Relaxed structures: Im-3m Na(110) on F-43m NiMnSb(110)

2 cells of Na(110) on 1 of NiMnSb(110), with [001] along [1-10]; the film is strained by −0.8% and −0.8% in the plane and +1.0% along its normal. The learned potential PET-MAD placed the film on the substrate, for up to three pairs of terminations. DFT then relaxed up to 6 Å on each side of the interface, with the rest of the substrate held and the rest of the film rigid, and the same atoms of each slab alone.

The interface (6 Mn, 8 Na, 6 Ni and 6 Sb atoms), relaxed in r2SCAN+rVV10:
26
Lattice="4.1483 0 0 0 5.8666 0 0 0 35.84" pbc="T T F"
Sb 2.074 0 6.989
Ni 0 1.467 6.989
Mn 2.074 2.933 6.989
Mn 0 0 9.063
Sb 0 2.933 9.063
Ni 2.074 4.4 9.063
Sb 2.074 0 11.137
Ni 0 1.467 11.137
Mn 2.074 2.933 11.137
Mn 0 0.003 13.228
Sb 0 2.939 13.215
Ni 2.074 4.408 13.222
Sb 2.074 0.005 15.31
Ni 0 1.474 15.269
Mn 2.074 2.954 15.343
Mn 0 5.812 17.276
Sb 0 2.9 17.408
Ni 2.074 4.421 17.42
Na 2.076 1.426 19.323
Na 0.007 4.434 20.067
Na 4.144 1.449 22.759
Na 2.075 4.377 23.031
Na 2.064 1.444 25.936
Na 4.138 4.377 25.936
Na 4.138 1.448 28.92
Na 2.064 4.381 28.92

The slab of F-43m NiMnSb(110) alone (6 Mn, 6 Ni and 6 Sb atoms), relaxed in r2SCAN+rVV10:
18
Lattice="4.1483 0 0 0 5.8666 0 0 0 24" pbc="T T F"
Sb 2.074 0 6.815
Ni 0 1.467 6.815
Mn 2.074 2.933 6.815
Mn 0 0 8.889
Sb 0 2.933 8.889
Ni 2.074 4.4 8.889
Sb 2.074 0 10.963
Ni 0 1.467 10.963
Mn 2.074 2.933 10.963
Sb 4.146 2.94 13.04
Ni 2.072 4.413 13.039
Mn 4.146 0.007 13.05
Sb 2.07 0.022 15.12
Ni 4.144 1.48 15.107
Mn 2.071 2.938 15.137
Ni 2.07 4.361 17.075
Mn 4.144 5.834 17.136
Sb 4.144 2.9 17.284

The strained slab of Im-3m Na(110) alone (8 Na atoms), relaxed in r2SCAN+rVV10:
8
Lattice="4.1483 0 0 0 5.8666 0 0 0 22.4" pbc="T T F"
Na 2.054 1.451 6.724
Na 4.128 4.384 6.724
Na 4.128 1.451 9.71
Na 2.054 4.384 9.71
Na 2.055 1.446 12.693
Na 4.129 4.379 12.693
Na 4.129 1.45 15.676
Na 2.055 4.383 15.676
